Relaxed structures from a DFT study of C on N's site in free-standing monolayer ZrNCl (β)

They can include metastable forms and reference structures, such as a clean host or a free molecule. Learned potentials proposed many of the starting structures, and made any amorphous part.

A slab (CCl54N53Zr54, net moment 1 μB), relaxed in HSE06:
162
Lattice="16.2183 9.3637 0 -16.2183 9.3637 0 0 0 22" pbc="T T F"
Cl -3.599 2.081 7.893
Cl 0.012 2.078 7.9
Cl 3.593 2.078 7.903
Cl -9.009 5.203 7.889
Cl -5.402 5.2 7.889
Cl -1.796 5.199 7.893
Cl 1.803 5.188 7.904
Cl 5.401 5.198 7.896
Cl 9.005 5.2 7.889
Cl -14.416 8.337 7.901
Cl -10.826 8.331 7.904
Cl -7.208 8.322 7.889
Cl -3.601 8.322 7.887
Cl 0.003 8.323 7.889
Cl 3.602 8.323 7.889
Cl 7.205 8.321 7.888
Cl 10.811 8.321 7.888
Cl 14.431 8.332 7.903
Cl -9.016 11.444 7.895
Cl -5.409 11.444 7.887
Cl -1.801 11.447 7.888
Cl 1.802 11.448 7.89
Cl 5.405 11.446 7.888
Cl 9.012 11.443 7.888
Cl -3.606 14.566 7.889
Cl 0.002 14.571 7.895
Cl 3.603 14.57 7.895
Zr -1.804 1.041 9.704
Zr 1.803 1.043 9.69
Zr -7.205 4.16 9.689
Zr -3.601 4.16 9.692
Zr -0.001 4.165 9.704
Zr 3.605 4.166 9.704
Zr 7.204 4.16 9.694
Zr -12.613 7.281 9.705
Zr -9.006 7.281 9.694
Zr -5.403 7.281 9.688
Zr -1.8 7.285 9.689
Zr 1.802 7.288 9.693
Zr 5.405 7.285 9.69
Zr 9.006 7.281 9.689
Zr 12.61 7.28 9.693
Zr -10.809 10.405 9.705
Zr -7.207 10.403 9.689
Zr -3.604 10.404 9.687
Zr 0.001 10.407 9.689
Zr 3.604 10.407 9.689
Zr 7.208 10.404 9.687
Zr 10.811 10.402 9.689
Zr -5.41 13.524 9.689
Zr -1.804 13.525 9.689
Zr 1.802 13.529 9.694
Zr 5.408 13.525 9.69
Zr -0.001 16.645 9.705
N -5.403 3.12 10.137
N -1.799 3.12 10.144
N 5.402 3.12 10.146
N -10.806 6.239 10.139
N -7.203 6.24 10.135
N -3.6 6.241 10.136
N 0.001 6.249 10.139
N 3.604 6.249 10.14
N 7.205 6.241 10.138
N 10.807 6.239 10.135
N -9.005 9.36 10.139
N -5.404 9.362 10.134
N -1.801 9.366 10.134
N 1.802 9.369 10.136
N 5.405 9.366 10.135
N 9.008 9.362 10.134
N 12.609 9.36 10.138
N -7.212 12.483 10.137
N -3.607 12.484 10.134
N 0 12.488 10.137
N 3.604 12.488 10.138
N 7.211 12.484 10.135
N -1.808 15.604 10.138
N 1.802 15.61 10.145
N 0.007 0.005 10.16
N 1.801 3.116 10.159
N -12.62 9.367 10.16
N -7.206 4.159 11.84
N -3.603 4.162 11.844
N 7.207 4.162 11.845
N -9.002 7.279 11.843
N -5.403 7.282 11.839
N -1.804 7.289 11.841
N 1.802 7.291 11.844
N 5.409 7.289 11.842
N 9.007 7.282 11.84
N 12.606 7.279 11.842
N -7.201 10.404 11.841
N -3.604 10.404 11.838
N 0 10.407 11.84
N 3.605 10.406 11.84
N 7.208 10.404 11.839
N 10.805 10.404 11.84
N -5.409 13.523 11.839
N -1.806 13.519 11.841
N 1.802 13.526 11.845
N 5.41 13.518 11.842
C 1.802 1.04 11.938
N -0.015 4.184 11.851
N 3.617 4.184 11.851
N -10.786 10.406 11.852
N 14.39 10.406 11.85
N -0.012 16.623 11.851
N 3.616 16.622 11.851
Zr -5.406 3.121 12.288
Zr -1.803 3.124 12.297
Zr 5.408 3.123 12.298
Zr 1.802 3.188 12.323
Zr -7.202 6.24 12.287
Zr -3.602 6.243 12.288
Zr 7.207 6.243 12.289
Zr 10.806 6.239 12.287
Zr -0.005 6.259 12.293
Zr 3.609 6.259 12.294
Zr -12.557 9.33 12.324
Zr 16.162 9.332 12.325
Zr -8.994 9.361 12.293
Zr -5.402 9.362 12.286
Zr -1.802 9.368 12.287
Zr 1.802 9.369 12.288
Zr 5.407 9.368 12.288
Zr 9.006 9.362 12.287
Zr 12.598 9.361 12.293
Zr -7.209 12.484 12.289
Zr -3.608 12.482 12.286
Zr -0.001 12.485 12.289
Zr 3.605 12.485 12.289
Zr 7.212 12.482 12.287
Zr -1.813 15.594 12.293
Zr 1.802 15.604 12.298
Zr 5.417 15.593 12.293
Cl -0.003 2.081 14.112
Cl 3.603 2.084 14.11
Cl -5.406 5.203 14.088
Cl -1.808 5.211 14.095
Cl 1.801 5.24 14.113
Cl 5.411 5.211 14.095
Cl 9.01 5.202 14.089
Cl -10.78 8.304 14.113
Cl -7.197 8.322 14.09
Cl -3.603 8.326 14.088
Cl -0.002 8.332 14.09
Cl 3.607 8.332 14.091
Cl 7.207 8.325 14.089
Cl 10.801 8.321 14.09
Cl 14.382 8.304 14.113
Cl -9 11.447 14.095
Cl -5.404 11.443 14.088
Cl -1.804 11.443 14.088
Cl 1.802 11.443 14.089
Cl 5.408 11.442 14.089
Cl 9.008 11.443 14.088
Cl 12.602 11.446 14.095
Cl -3.612 14.558 14.09
Cl -0.004 14.555 14.095
Cl 3.608 14.556 14.096
Cl 7.215 14.557 14.091
Cl 1.802 17.681 14.113

A slab (CCl54N53Zr54, charge -1), relaxed in r2SCAN+rVV10:
162
Lattice="16.2167 9.3627 0 -16.2167 9.3627 0 0 0 22" pbc="T T F"
Cl -0.017 2.09 7.88
Cl 3.619 2.089 7.88
Cl -5.404 5.201 7.87
Cl -1.807 5.212 7.869
Cl 1.802 5.227 7.862
Cl 5.41 5.211 7.869
Cl 9.007 5.2 7.869
Cl -10.789 8.309 7.863
Cl -7.197 8.318 7.868
Cl -3.603 8.325 7.869
Cl -0.002 8.333 7.868
Cl 3.605 8.334 7.868
Cl 7.206 8.325 7.869
Cl 10.8 8.319 7.868
Cl 14.392 8.309 7.863
Cl -8.999 11.443 7.869
Cl -5.404 11.441 7.869
Cl -1.804 11.443 7.869
Cl 1.802 11.445 7.87
Cl 5.408 11.443 7.869
Cl 9.007 11.441 7.869
Cl 12.601 11.443 7.869
Cl -3.613 14.557 7.868
Cl -0.006 14.555 7.869
Cl 3.609 14.555 7.869
Cl 7.216 14.557 7.868
Cl 1.802 17.667 7.88
Zr 1.802 1.04 9.714
Zr -7.205 4.16 9.682
Zr -3.599 4.158 9.683
Zr 0.003 4.163 9.684
Zr 3.6 4.164 9.684
Zr 7.202 4.158 9.683
Zr -12.61 7.284 9.684
Zr -9.007 7.28 9.681
Zr -5.403 7.28 9.682
Zr -1.8 7.283 9.682
Zr 1.802 7.286 9.681
Zr 5.403 7.283 9.681
Zr 9.006 7.28 9.681
Zr 12.61 7.28 9.681
Zr -10.811 10.399 9.684
Zr -7.208 10.401 9.681
Zr -3.604 10.403 9.681
Zr 0 10.407 9.682
Zr 3.603 10.407 9.682
Zr 7.207 10.403 9.682
Zr 10.811 10.401 9.682
Zr 14.414 10.399 9.685
Zr -5.409 13.522 9.682
Zr -1.804 13.525 9.682
Zr 1.801 13.53 9.683
Zr 5.407 13.525 9.682
Zr -0.004 16.646 9.685
N -1.808 3.124 10.131
N 5.411 3.124 10.131
N 1.801 3.161 10.12
N -10.8 6.235 10.131
N -7.202 6.238 10.132
N -3.602 6.243 10.133
N 7.206 6.243 10.133
N 10.805 6.238 10.132
N 0.001 6.255 10.131
N 3.603 6.255 10.131
N -12.578 9.343 10.12
N 16.181 9.343 10.121
N -8.999 9.356 10.131
N -5.403 9.361 10.132
N -1.802 9.366 10.132
N 1.802 9.369 10.132
N 5.405 9.366 10.133
N 9.006 9.361 10.133
N 12.602 9.355 10.131
N -7.207 12.481 10.133
N -3.607 12.482 10.132
N -0.002 12.484 10.133
N 3.605 12.484 10.133
N 7.21 12.482 10.133
N 10.81 12.481 10.133
N -1.814 15.598 10.132
N 1.802 15.598 10.131
N 3.623 4.177 11.85
N -9.004 7.279 11.85
N -5.405 7.282 11.85
N -1.805 7.286 11.85
N 1.802 7.288 11.849
N 5.409 7.286 11.85
N 9.008 7.282 11.85
N 12.607 7.279 11.849
N -10.788 10.412 11.85
N -7.202 10.403 11.85
N -3.604 10.403 11.85
N -0.001 10.403 11.85
N 3.604 10.403 11.85
N 7.207 10.403 11.85
N 10.806 10.403 11.85
N -5.406 13.523 11.85
N -1.804 13.519 11.85
C 1.802 1.041 11.864
N -7.208 4.16 11.85
N -3.61 4.165 11.851
N -0.02 4.177 11.85
N 7.213 4.164 11.851
N 14.391 10.412 11.85
N 1.802 13.518 11.852
N 5.407 13.519 11.85
N -0.005 16.62 11.851
N 3.608 16.62 11.851
Zr -0.001 0 12.315
Zr -5.404 3.12 12.302
Zr -1.798 3.119 12.303
Zr 1.802 3.122 12.315
Zr 5.401 3.119 12.303
Zr -10.813 6.242 12.302
Zr -7.208 6.242 12.301
Zr -3.603 6.241 12.302
Zr -0.001 6.24 12.302
Zr 3.604 6.24 12.302
Zr 7.206 6.241 12.302
Zr 10.811 6.242 12.301
Zr -12.612 9.363 12.315
Zr -9.011 9.364 12.302
Zr -5.406 9.362 12.301
Zr -1.802 9.363 12.301
Zr 1.802 9.362 12.301
Zr 5.405 9.363 12.301
Zr 9.009 9.362 12.301
Zr 12.614 9.364 12.302
Zr -7.209 12.483 12.301
Zr -3.604 12.484 12.301
Zr 0 12.485 12.302
Zr 3.603 12.485 12.302
Zr 7.207 12.484 12.302
Zr -1.8 15.605 12.302
Zr 1.802 15.61 12.304
Cl -0.046 2.105 14.138
Cl 3.649 2.106 14.138
Cl -5.41 5.204 14.114
Cl -1.815 5.216 14.117
Cl 1.801 5.228 14.123
Cl 5.418 5.216 14.116
Cl 9.013 5.204 14.113
Cl -10.788 8.309 14.123
Cl -7.2 8.321 14.114
Cl -3.605 8.326 14.113
Cl -0.003 8.329 14.113
Cl 3.606 8.329 14.113
Cl 7.209 8.326 14.113
Cl 10.803 8.321 14.114
Cl 14.39 8.308 14.123
Cl -8.99 11.447 14.116
Cl -5.402 11.443 14.113
Cl -1.804 11.44 14.113
Cl 1.802 11.438 14.114
Cl 5.407 11.44 14.113
Cl 9.005 11.443 14.113
Cl 12.593 11.447 14.117
Cl -0.007 14.545 14.117
Cl 3.61 14.546 14.117
Cl -3.609 14.558 14.113
Cl 7.212 14.558 14.114
Cl 1.801 17.633 14.138

A slab (CCl54N53Zr54, charge -1), relaxed in HSE06:
162
Lattice="16.2183 9.3637 0 -16.2183 9.3637 0 0 0 22" pbc="T T F"
Cl -0.018 2.092 7.895
Cl 3.622 2.091 7.895
Cl -5.405 5.201 7.885
Cl -1.808 5.213 7.884
Cl 1.802 5.229 7.877
Cl 5.412 5.213 7.884
Cl 9.009 5.201 7.884
Cl -10.788 8.31 7.877
Cl -7.197 8.319 7.883
Cl -3.603 8.326 7.884
Cl -0.002 8.335 7.883
Cl 3.606 8.335 7.883
Cl 7.207 8.326 7.884
Cl 10.801 8.319 7.883
Cl 14.393 8.31 7.877
Cl -8.998 11.444 7.884
Cl -5.405 11.442 7.884
Cl -1.805 11.444 7.884
Cl 1.802 11.446 7.885
Cl 5.409 11.445 7.884
Cl 9.009 11.443 7.884
Cl 12.602 11.444 7.884
Cl -3.613 14.558 7.883
Cl -0.006 14.556 7.884
Cl 3.611 14.556 7.884
Cl 7.217 14.558 7.883
Cl 1.802 17.667 7.895
Zr 1.802 1.04 9.727
Zr -7.205 4.16 9.694
Zr -3.599 4.159 9.696
Zr 0.003 4.164 9.697
Zr 3.601 4.164 9.697
Zr 7.203 4.159 9.696
Zr -12.611 7.285 9.697
Zr -9.007 7.281 9.693
Zr -5.403 7.281 9.694
Zr -1.8 7.284 9.694
Zr 1.802 7.286 9.693
Zr 5.404 7.284 9.694
Zr 9.007 7.281 9.694
Zr 12.611 7.281 9.693
Zr -10.812 10.4 9.697
Zr -7.208 10.402 9.694
Zr -3.604 10.404 9.694
Zr 0 10.408 9.694
Zr 3.604 10.408 9.694
Zr 7.208 10.404 9.694
Zr 10.812 10.402 9.694
Zr 14.416 10.4 9.696
Zr -5.409 13.524 9.694
Zr -1.804 13.527 9.694
Zr 1.802 13.532 9.696
Zr 5.408 13.527 9.694
Zr -0.004 16.648 9.697
N -1.808 3.125 10.135
N 5.412 3.125 10.136
N 1.802 3.162 10.125
N -10.801 6.236 10.136
N -7.202 6.239 10.137
N -3.602 6.244 10.138
N 7.207 6.244 10.138
N 10.806 6.239 10.136
N 0.001 6.255 10.136
N 3.604 6.256 10.136
N -12.578 9.343 10.125
N 16.182 9.343 10.125
N -8.999 9.357 10.136
N -5.403 9.362 10.137
N -1.802 9.367 10.137
N 1.802 9.371 10.137
N 5.406 9.367 10.137
N 9.007 9.362 10.137
N 12.603 9.357 10.135
N -7.208 12.483 10.137
N -3.607 12.483 10.137
N -0.002 12.486 10.137
N 3.606 12.486 10.138
N 7.211 12.483 10.137
N 10.812 12.483 10.138
N -1.814 15.6 10.135
N 1.802 15.6 10.135
N -7.208 4.161 11.845
N -3.61 4.165 11.847
N -0.02 4.178 11.846
N 3.624 4.178 11.846
N 7.214 4.165 11.847
N -9.005 7.28 11.845
N -5.405 7.283 11.845
N -1.805 7.287 11.845
N 1.802 7.289 11.845
N 5.409 7.288 11.845
N 9.009 7.283 11.845
N 12.608 7.28 11.844
N -10.788 10.413 11.846
N -7.203 10.405 11.845
N -3.604 10.404 11.845
N -0.001 10.405 11.845
N 3.605 10.405 11.845
N 7.208 10.404 11.845
N 10.807 10.405 11.845
N 14.392 10.413 11.845
N -5.406 13.525 11.845
N -1.804 13.521 11.845
N 1.802 13.519 11.847
N 5.408 13.52 11.845
N -0.005 16.621 11.845
N 3.609 16.621 11.846
C 1.802 1.04 11.861
Zr 0 0 12.301
Zr -5.404 3.121 12.29
Zr -1.798 3.119 12.291
Zr 1.802 3.122 12.302
Zr 5.402 3.119 12.291
Zr -10.814 6.243 12.29
Zr -7.208 6.243 12.289
Zr -3.603 6.241 12.29
Zr -0.001 6.241 12.29
Zr 3.605 6.241 12.29
Zr 7.207 6.241 12.29
Zr 10.812 6.243 12.289
Zr -12.614 9.364 12.302
Zr -9.011 9.365 12.29
Zr -5.406 9.363 12.289
Zr -1.802 9.364 12.289
Zr 1.802 9.364 12.289
Zr 5.406 9.364 12.289
Zr 9.01 9.363 12.289
Zr 12.615 9.365 12.289
Zr -7.21 12.485 12.29
Zr -3.605 12.485 12.289
Zr 0 12.487 12.29
Zr 3.604 12.487 12.29
Zr 7.209 12.485 12.289
Zr -1.801 15.606 12.289
Zr 1.802 15.611 12.291
Cl -0.048 2.108 14.123
Cl 3.652 2.109 14.123
Cl -5.411 5.205 14.099
Cl -1.816 5.218 14.102
Cl 1.802 5.231 14.108
Cl 5.42 5.219 14.102
Cl 9.015 5.205 14.099
Cl -10.788 8.309 14.107
Cl -7.2 8.322 14.098
Cl -3.606 8.327 14.098
Cl -0.003 8.331 14.098
Cl 3.607 8.331 14.098
Cl 7.21 8.327 14.098
Cl 10.804 8.322 14.098
Cl 14.391 8.309 14.107
Cl -8.989 11.448 14.102
Cl -5.402 11.444 14.098
Cl -1.805 11.441 14.098
Cl 1.802 11.439 14.099
Cl 5.408 11.441 14.098
Cl 9.006 11.444 14.098
Cl 12.593 11.448 14.102
Cl -0.008 14.546 14.102
Cl 3.611 14.546 14.102
Cl -3.609 14.559 14.098
Cl 7.213 14.56 14.098
Cl 1.802 17.631 14.123

A slab (CCl54N53Zr54, charge -2, net moment 1 μB), relaxed in r2SCAN+rVV10:
162
Lattice="16.2167 9.3627 0 -16.2167 9.3627 0 0 0 22" pbc="T T F"
Cl -0.016 2.089 7.868
Cl 3.62 2.089 7.872
Cl -5.403 5.2 7.859
Cl -1.806 5.21 7.861
Cl 1.801 5.225 7.853
Cl 5.41 5.21 7.858
Cl 9.008 5.201 7.861
Cl -10.79 8.31 7.851
Cl -7.198 8.319 7.86
Cl -3.603 8.325 7.86
Cl -0.002 8.332 7.857
Cl 3.605 8.332 7.86
Cl 7.207 8.325 7.861
Cl 10.803 8.319 7.858
Cl 14.394 8.31 7.855
Cl -8.999 11.443 7.86
Cl -5.405 11.442 7.858
Cl -1.804 11.444 7.861
Cl 1.802 11.445 7.861
Cl 5.407 11.444 7.858
Cl 9.008 11.442 7.861
Cl 12.603 11.442 7.861
Cl -3.61 14.559 7.86
Cl -0.006 14.557 7.858
Cl 3.608 14.556 7.861
Cl 7.215 14.558 7.859
Cl 1.802 17.667 7.871
Zr -1.8 1.038 9.688
Zr 1.801 1.041 9.719
Zr -7.202 4.162 9.685
Zr -3.601 4.159 9.686
Zr 0.003 4.161 9.687
Zr 3.602 4.164 9.687
Zr 7.2 4.16 9.687
Zr -12.608 7.285 9.688
Zr -9.009 7.282 9.684
Zr -5.402 7.277 9.685
Zr -1.798 7.285 9.685
Zr 1.799 7.286 9.684
Zr 5.404 7.28 9.685
Zr 9.009 7.283 9.685
Zr 12.609 7.282 9.685
Zr -10.81 10.397 9.687
Zr -7.206 10.403 9.685
Zr -3.607 10.404 9.685
Zr 0.001 10.404 9.685
Zr 3.606 10.408 9.685
Zr 7.205 10.404 9.685
Zr 10.812 10.398 9.685
Zr -5.407 13.52 9.685
Zr -1.801 13.528 9.685
Zr 1.799 13.531 9.687
Zr 5.408 13.523 9.685
Zr -0.003 16.645 9.688
N -1.81 3.127 10.127
N 1.805 3.161 10.117
N -7.207 6.243 10.127
N -3.596 6.244 10.129
N -0.001 6.248 10.127
N 7.212 6.245 10.128
N 3.6 6.256 10.127
N -12.581 9.346 10.117
N -8.994 9.358 10.127
N -5.405 9.355 10.128
N -1.806 9.371 10.128
N 1.808 9.37 10.127
N 5.404 9.359 10.128
N 9.002 9.365 10.128
N 12.609 9.358 10.128
N -10.808 12.483 10.127
N -7.212 12.486 10.129
N -3.6 12.484 10.128
N -0.003 12.479 10.128
N 3.601 12.489 10.129
N 7.216 12.485 10.128
N 10.811 12.476 10.129
N -5.411 15.596 10.128
N -1.815 15.603 10.128
N 1.806 15.6 10.128
N 5.415 15.594 10.127
N -0.034 18.703 10.118
N -3.603 4.163 11.854
N -0.02 4.181 11.853
N 3.618 4.172 11.853
N -8.999 7.278 11.852
N -5.407 7.288 11.852
N -1.808 7.282 11.852
N 1.808 7.285 11.852
N 5.407 7.291 11.853
N 9.005 7.279 11.853
C -14.409 10.402 11.869
N -10.789 10.418 11.853
N -7.207 10.4 11.852
N -3.597 10.402 11.852
N -0.002 10.409 11.853
N 3.599 10.399 11.852
N 7.213 10.401 11.852
N 10.806 10.409 11.853
N 14.389 10.409 11.853
N -8.999 13.526 11.854
N -5.407 13.53 11.853
N -1.807 13.516 11.853
N 1.807 13.517 11.854
N 5.406 13.526 11.853
N 9.005 13.519 11.853
N -3.602 16.641 11.852
N -0.004 16.627 11.853
N 3.604 16.617 11.853
Zr 0 0.002 12.313
Zr -5.403 3.123 12.296
Zr -1.796 3.118 12.299
Zr 1.8 3.123 12.312
Zr 5.403 3.121 12.299
Zr -10.812 6.245 12.298
Zr -7.205 6.24 12.296
Zr -3.605 6.24 12.296
Zr 0 6.243 12.297
Zr 3.606 6.238 12.297
Zr 7.204 6.24 12.297
Zr 10.813 6.245 12.296
Zr -12.608 9.36 12.311
Zr -9.013 9.363 12.297
Zr -5.405 9.365 12.296
Zr -1.8 9.361 12.296
Zr 1.799 9.362 12.296
Zr 5.406 9.366 12.296
Zr 9.012 9.361 12.296
Zr 12.612 9.364 12.298
Zr -7.207 12.482 12.296
Zr -3.607 12.483 12.296
Zr 0.001 12.488 12.297
Zr 3.605 12.484 12.296
Zr 7.205 12.483 12.296
Zr -1.798 15.604 12.298
Zr 1.8 15.609 12.299
Cl -0.045 2.106 14.149
Cl 3.651 2.107 14.148
Cl -5.41 5.204 14.123
Cl -1.815 5.216 14.124
Cl 1.802 5.228 14.131
Cl 5.419 5.216 14.126
Cl 9.014 5.204 14.12
Cl -10.787 8.309 14.134
Cl -7.2 8.321 14.12
Cl -3.605 8.326 14.12
Cl -0.003 8.329 14.122
Cl 3.606 8.329 14.12
Cl 7.209 8.326 14.12
Cl 10.805 8.322 14.123
Cl 14.392 8.309 14.131
Cl -8.989 11.447 14.124
Cl -5.402 11.444 14.122
Cl -1.804 11.441 14.119
Cl 1.802 11.439 14.121
Cl 5.407 11.44 14.122
Cl 9.006 11.443 14.12
Cl 12.594 11.447 14.124
Cl -0.007 14.547 14.126
Cl 3.611 14.546 14.124
Cl -3.608 14.56 14.12
Cl 7.212 14.559 14.12
Cl 1.801 17.632 14.148

A slab (CCl54N53Zr54, charge -2, net moment 1 μB), relaxed in r2SCAN+rVV10:
162
Lattice="16.2167 9.3627 0 -16.2167 9.3627 0 0 0 22" pbc="T T F"
Cl -0.017 2.086 7.871
Cl -9.004 5.197 7.858
Cl -5.404 5.199 7.861
Cl -1.807 5.207 7.861
Cl 1.799 5.223 7.851
Cl 5.408 5.208 7.86
Cl 9.007 5.201 7.861
Cl -10.794 8.311 7.855
Cl -7.202 8.318 7.86
Cl -3.604 8.323 7.858
Cl -0.003 8.331 7.859
Cl 3.605 8.332 7.859
Cl 7.206 8.324 7.858
Cl 10.805 8.32 7.86
Cl 14.395 8.312 7.856
Cl -12.6 11.447 7.871
Cl -9.003 11.441 7.857
Cl -5.406 11.441 7.86
Cl -1.804 11.444 7.86
Cl 1.801 11.447 7.858
Cl 5.406 11.445 7.861
Cl 9.009 11.441 7.861
Cl 12.605 11.44 7.859
Cl -3.611 14.56 7.857
Cl -0.005 14.56 7.861
Cl 3.607 14.56 7.861
Cl 1.8 17.667 7.87
Zr -7.208 4.161 9.685
Zr -3.6 4.155 9.686
Zr 0.004 4.163 9.687
Zr 3.597 4.164 9.687
Zr -12.613 7.285 9.688
Zr -9.008 7.278 9.685
Zr -5.401 7.281 9.685
Zr -1.803 7.284 9.685
Zr 1.8 7.282 9.684
Zr 5.405 7.284 9.685
Zr 9.004 7.282 9.685
Zr -14.416 10.4 9.719
Zr -10.811 10.399 9.687
Zr -7.212 10.402 9.685
Zr -3.605 10.4 9.685
Zr 0.002 10.408 9.685
Zr 3.6 10.408 9.685
Zr 7.207 10.4 9.685
Zr 10.814 10.402 9.685
Zr 14.413 10.4 9.689
Zr -9.016 13.518 9.686
Zr -5.407 13.524 9.685
Zr -1.807 13.527 9.685
Zr 1.801 13.528 9.687
Zr 5.409 13.527 9.685
Zr -3.606 16.641 9.685
Zr -0.002 16.648 9.688
N -1.804 3.126 10.128
N 5.405 3.125 10.127
N 1.801 3.156 10.117
N -10.806 6.238 10.128
N -7.198 6.242 10.128
N -3.603 6.236 10.128
N 7.206 6.236 10.128
N 10.8 6.241 10.128
N -0.005 6.256 10.127
N 3.606 6.256 10.126
N -12.578 9.344 10.119
N 16.179 9.344 10.119
N -9.001 9.351 10.127
N -5.41 9.364 10.127
N -1.797 9.369 10.127
N 1.801 9.363 10.127
N 5.399 9.368 10.128
N 9.011 9.365 10.128
N 12.604 9.351 10.129
N -7.204 12.485 10.128
N -3.607 12.476 10.127
N -0.008 12.488 10.129
N 3.609 12.489 10.129
N 7.211 12.476 10.128
N 10.805 12.483 10.128
N -1.809 15.602 10.128
N 1.801 15.594 10.128
C 1.802 1.046 11.869
N -3.61 4.169 11.854
N -0.026 4.174 11.852
N 3.626 4.173 11.852
N 7.212 4.169 11.854
N -9.006 7.285 11.852
N -5.412 7.28 11.853
N -1.801 7.282 11.853
N 1.801 7.293 11.852
N 5.402 7.283 11.852
N 9.013 7.278 11.853
N 12.608 7.285 11.853
N -10.795 10.41 11.852
N -7.2 10.4 11.852
N -3.605 10.409 11.852
N -0.007 10.4 11.853
N 3.608 10.399 11.853
N 7.208 10.409 11.853
N 10.801 10.401 11.853
N 14.396 10.409 11.853
N -5.412 13.52 11.853
N -1.8 13.516 11.853
N 1.801 13.524 11.855
N 5.401 13.517 11.853
N 9.013 13.52 11.853
N -0.009 16.618 11.854
N 3.61 16.617 11.854
Zr 0 -0.002 12.313
Zr -5.402 3.119 12.297
Zr -1.801 3.117 12.299
Zr 1.801 3.127 12.311
Zr -10.812 6.241 12.298
Zr -7.211 6.24 12.296
Zr -3.604 6.243 12.296
Zr 0.001 6.238 12.297
Zr 3.601 6.238 12.297
Zr 7.205 6.243 12.296
Zr -12.614 9.36 12.312
Zr -9.012 9.366 12.297
Zr -5.404 9.361 12.295
Zr -1.805 9.361 12.295
Zr 1.801 9.365 12.296
Zr 5.407 9.362 12.295
Zr 9.007 9.36 12.296
Zr 12.614 9.367 12.298
Zr -10.814 12.48 12.299
Zr -7.213 12.481 12.296
Zr -3.605 12.486 12.296
Zr 0.002 12.484 12.297
Zr 3.6 12.483 12.297
Zr 7.206 12.487 12.296
Zr -5.403 15.603 12.296
Zr -1.802 15.603 12.298
Zr 1.801 15.612 12.3
Cl -0.047 2.108 14.147
Cl -5.41 5.204 14.12
Cl -1.816 5.214 14.123
Cl 1.801 5.226 14.135
Cl 5.417 5.214 14.124
Cl 9.012 5.203 14.12
Cl -10.79 8.311 14.131
Cl -7.203 8.321 14.12
Cl -3.607 8.324 14.122
Cl -0.005 8.328 14.12
Cl 3.606 8.329 14.12
Cl 7.209 8.325 14.122
Cl 10.806 8.322 14.121
Cl 14.393 8.31 14.131
Cl -8.994 11.445 14.126
Cl -5.403 11.442 14.12
Cl -1.805 11.441 14.12
Cl 1.801 11.44 14.123
Cl 5.407 11.441 14.12
Cl 9.006 11.444 14.12
Cl 12.596 11.447 14.126
Cl -12.567 11.466 14.147
Cl -0.008 14.548 14.125
Cl 3.609 14.547 14.124
Cl -3.607 14.56 14.122
Cl 7.21 14.56 14.122
Cl 1.802 17.635 14.149
